Relaxed surfaces of Mg2LiAlSe3Te (Pmn21)

Miller indices refer to the conventional cell with roughly a = 8.4 Å, b = 7.3 Å, c = 6.8 Å. A slab's termination, or an adsorbate's site, needn't be the most stable one. Unless it was free, the lattice is the bulk crystal's, which may come from another functional.

A (110) slab (4 Al, 4 Li, 8 Mg, 12 Se and 4 Te atoms), relaxed in r2SCAN+rVV10:
32
Lattice="6.9047 0 0 0 11.1155 0 0 0 24.5615" pbc="T T F"
Se 0.853 2.679 7.244
Li 3.203 2.011 7.602
Se 4.322 10.907 7.753
Mg 6.626 0.65 8.104
Se 0.809 6.317 8.625
Te 4.495 4.015 8.99
Al 0.249 4.04 9.061
Mg 3.25 6.415 9.092
Te 1.061 10.255 9.925
Al 3.67 10.351 9.934
Mg 0.002 7.798 10.547
Se 4.35 8.107 10.566
Se 0.884 3.212 11.254
Mg 3.469 3.091 11.41
Se 4.388 0.71 11.709
Li 0.046 0.803 11.818
Li 3.498 7.019 12.743
Se 0.936 7.112 12.853
Mg 0.017 4.731 13.151
Se 4.337 4.61 13.307
Mg 3.454 0.024 14.015
Se 0.897 10.83 13.996
Al 0.217 8.587 14.627
Te 4.513 8.683 14.636
Mg 6.703 1.407 15.469
Al 3.701 3.782 15.5
Te 1.043 3.807 15.571
Se 4.261 1.505 15.936
Mg 3.174 7.172 16.457
Se 0.87 8.031 16.809
Li 6.655 5.811 16.959
Se 4.305 5.143 17.317
